Relaxed structures: Fm-3m Al(111) on P-3m1 SiTe2(0001)

16 cells of Al(111) on 9 of SiTe2(0001), with [1-10] along [11-20]; the film is strained by +0.9% and +0.9% in the plane and −0.6% along its normal. The learned potential PET-MAD placed the film on the substrate, for up to three pairs of terminations. DFT then relaxed up to 6 Å on each side of the interface, with the rest of the substrate held and the rest of the film rigid, and the same atoms of each slab alone.

The interface (Al96Si18Te36), relaxed in r2SCAN+rVV10:
150
Lattice="11.3577 0 0 -5.6788 9.836 0 0 0 38.4" pbc="T T F"
Te 1.914 1.085 7.284
Te 5.699 1.085 7.284
Te 9.485 1.085 7.284
Te 0.021 4.364 7.284
Te 3.806 4.364 7.284
Te 7.592 4.364 7.284
Te -1.872 7.642 7.284
Te 1.914 7.642 7.284
Te 5.699 7.642 7.284
Si -1.872 3.275 8.894
Si 1.914 3.275 8.894
Si 5.7 3.275 8.894
Si -3.765 6.554 8.894
Si 0.021 6.554 8.894
Si 3.807 6.554 8.894
Si -5.658 9.832 8.894
Si -1.872 9.832 8.894
Si 1.914 9.832 8.894
Te 0.016 2.181 10.518
Te 3.802 2.181 10.518
Te 7.588 2.181 10.518
Te -1.877 5.459 10.518
Te 1.909 5.459 10.518
Te 5.695 5.459 10.518
Te -3.77 8.738 10.518
Te 0.016 8.738 10.518
Te 3.802 8.738 10.518
Te 1.891 1.095 13.886
Te 5.674 1.083 13.879
Te 9.444 1.099 13.893
Te -0.012 4.378 13.923
Te 3.776 4.371 13.869
Te 7.573 4.372 13.889
Te -1.899 7.643 13.939
Te 1.874 7.644 13.92
Te 5.67 7.639 13.892
Si 5.673 3.273 15.33
Si 3.777 0.016 15.425
Si 7.57 0.01 15.437
Si 1.9 3.27 15.406
Si 9.45 3.258 15.446
Si 3.789 6.546 15.416
Si 7.542 6.548 15.445
Si 5.672 9.835 15.437
Si 0.006 6.55 15.488
Te 0.01 2.152 17.118
Te -3.806 8.749 17.132
Te 3.811 8.742 17.098
Te 7.564 2.181 17.267
Te 5.681 5.429 17.316
Te -1.88 5.455 17.283
Te 1.902 5.45 17.285
Te 0.007 8.727 17.281
Te 3.814 2.189 17.353
Al 5.576 1.62 19.622
Al 4.137 4.103 19.603
Al 6.995 4.089 19.615
Al -0.12 6.553 19.572
Al -1.527 4.057 19.717
Al 1.279 4.063 19.7
Al -2.965 6.573 19.695
Al 2.744 6.587 19.721
Al -1.559 8.996 19.69
Al 1.342 9.015 19.731
Al -0.121 1.611 19.759
Al 2.664 1.591 19.751
Al 8.449 1.599 19.754
Al 5.565 6.619 19.756
Al -4.388 9.014 19.764
Al 4.154 9.018 19.757
Al 4.151 0.825 22.002
Al 6.982 0.82 22.021
Al -0.112 3.264 22.044
Al 2.731 3.276 22.007
Al 5.555 3.274 21.965
Al 8.393 3.266 22.013
Al -1.526 5.724 21.967
Al 1.306 5.727 21.977
Al 4.141 5.721 22.019
Al 6.974 5.715 22.004
Al -2.955 8.189 22.039
Al -0.108 8.183 21.972
Al 1.295 0.813 22.074
Al 9.825 0.809 22.07
Al 2.732 8.19 22.053
Al 5.557 8.195 22.075
Al 1.32 2.441 24.328
Al 4.16 2.441 24.328
Al 6.999 2.441 24.328
Al 9.838 2.441 24.328
Al -0.099 4.9 24.328
Al 2.74 4.9 24.328
Al 5.579 4.9 24.328
Al 8.419 4.9 24.328
Al -1.519 7.359 24.328
Al 1.32 7.359 24.328
Al 4.16 7.359 24.328
Al 6.999 7.359 24.328
Al -2.939 9.818 24.328
Al -0.099 9.818 24.328
Al 2.74 9.818 24.328
Al 5.579 9.818 24.328
Al -0.099 1.621 26.612
Al 2.74 1.621 26.612
Al 5.579 1.621 26.612
Al 8.419 1.621 26.612
Al -1.519 4.08 26.612
Al 1.32 4.08 26.612
Al 4.16 4.08 26.612
Al 6.999 4.08 26.612
Al -2.939 6.539 26.612
Al -0.099 6.539 26.612
Al 2.74 6.539 26.612
Al 5.579 6.539 26.612
Al -4.359 8.998 26.612
Al -1.519 8.998 26.612
Al 1.32 8.998 26.612
Al 4.16 8.998 26.612
Al 1.322 0.798 28.891
Al 4.161 0.798 28.891
Al 7 0.798 28.891
Al 9.84 0.798 28.891
Al -0.098 3.257 28.891
Al 2.741 3.257 28.891
Al 5.581 3.257 28.891
Al 8.42 3.257 28.891
Al -1.518 5.716 28.891
Al 1.322 5.716 28.891
Al 4.161 5.716 28.891
Al 7 5.716 28.891
Al -2.938 8.175 28.891
Al -0.098 8.175 28.891
Al 2.741 8.175 28.891
Al 5.581 8.175 28.891
Al 1.318 2.433 31.197
Al 4.158 2.433 31.197
Al 6.997 2.433 31.197
Al 9.836 2.433 31.197
Al -0.102 4.892 31.197
Al 2.738 4.892 31.197
Al 5.577 4.892 31.197
Al 8.417 4.892 31.197
Al -1.521 7.351 31.197
Al 1.318 7.351 31.197
Al 4.158 7.351 31.197
Al 6.997 7.351 31.197
Al -2.941 9.81 31.197
Al -0.102 9.81 31.197
Al 2.738 9.81 31.197
Al 5.577 9.81 31.197

The strained slab of Fm-3m Al(111) alone (Al96), relaxed in r2SCAN+rVV10:
96
Lattice="11.3577 0 0 -5.6788 9.836 0 0 0 25.6" pbc="T T F"
Al -0.119 1.632 7.073
Al 2.721 1.632 7.073
Al 5.56 1.632 7.073
Al 8.399 1.632 7.073
Al -1.539 4.091 7.073
Al 1.301 4.091 7.073
Al 4.14 4.091 7.073
Al 6.98 4.091 7.073
Al -2.958 6.55 7.073
Al -0.119 6.55 7.073
Al 2.721 6.55 7.073
Al 5.56 6.55 7.073
Al -4.378 9.009 7.073
Al -1.539 9.009 7.073
Al 1.301 9.009 7.073
Al 4.14 9.009 7.073
Al 1.302 0.81 9.379
Al 4.142 0.81 9.379
Al 6.981 0.81 9.379
Al 9.821 0.81 9.379
Al -0.117 3.269 9.379
Al 2.722 3.269 9.379
Al 5.561 3.269 9.379
Al 8.401 3.269 9.379
Al -1.537 5.728 9.379
Al 1.302 5.728 9.379
Al 4.142 5.728 9.379
Al 6.981 5.728 9.379
Al -2.957 8.187 9.379
Al -0.117 8.187 9.379
Al 2.722 8.187 9.379
Al 5.561 8.187 9.379
Al 1.3 2.45 11.659
Al 4.139 2.45 11.659
Al 6.978 2.45 11.659
Al 9.818 2.45 11.659
Al -0.12 4.909 11.659
Al 2.719 4.909 11.659
Al 5.559 4.909 11.659
Al 8.398 4.909 11.659
Al -1.54 7.368 11.659
Al 1.299 7.368 11.659
Al 4.139 7.368 11.659
Al 6.978 7.368 11.659
Al -2.96 9.827 11.659
Al -0.12 9.827 11.659
Al 2.719 9.827 11.659
Al 5.559 9.827 11.659
Al -0.12 1.63 13.942
Al 2.719 1.63 13.942
Al 5.559 1.63 13.942
Al 8.398 1.63 13.942
Al -1.54 4.089 13.942
Al 1.3 4.089 13.942
Al 4.139 4.089 13.942
Al 6.978 4.089 13.942
Al -2.96 6.548 13.942
Al -0.12 6.548 13.942
Al 2.719 6.548 13.942
Al 5.559 6.548 13.942
Al -4.379 9.007 13.942
Al -1.54 9.007 13.942
Al 1.3 9.007 13.942
Al 4.139 9.007 13.942
Al 1.301 0.807 16.222
Al 4.14 0.807 16.222
Al 6.98 0.807 16.222
Al 9.819 0.807 16.222
Al -0.119 3.266 16.222
Al 2.72 3.266 16.222
Al 5.56 3.266 16.222
Al 8.399 3.266 16.222
Al -1.539 5.725 16.222
Al 1.301 5.725 16.222
Al 4.14 5.725 16.222
Al 6.98 5.725 16.222
Al -2.958 8.184 16.222
Al -0.119 8.184 16.222
Al 2.72 8.184 16.222
Al 5.56 8.184 16.222
Al 1.297 2.441 18.527
Al 4.137 2.441 18.527
Al 6.976 2.441 18.527
Al 9.816 2.441 18.527
Al -0.122 4.9 18.527
Al 2.717 4.9 18.527
Al 5.556 4.9 18.527
Al 8.396 4.9 18.527
Al -1.542 7.359 18.527
Al 1.297 7.359 18.527
Al 4.137 7.359 18.527
Al 6.976 7.359 18.527
Al -2.962 9.818 18.527
Al -0.122 9.818 18.527
Al 2.717 9.818 18.527
Al 5.556 9.818 18.527
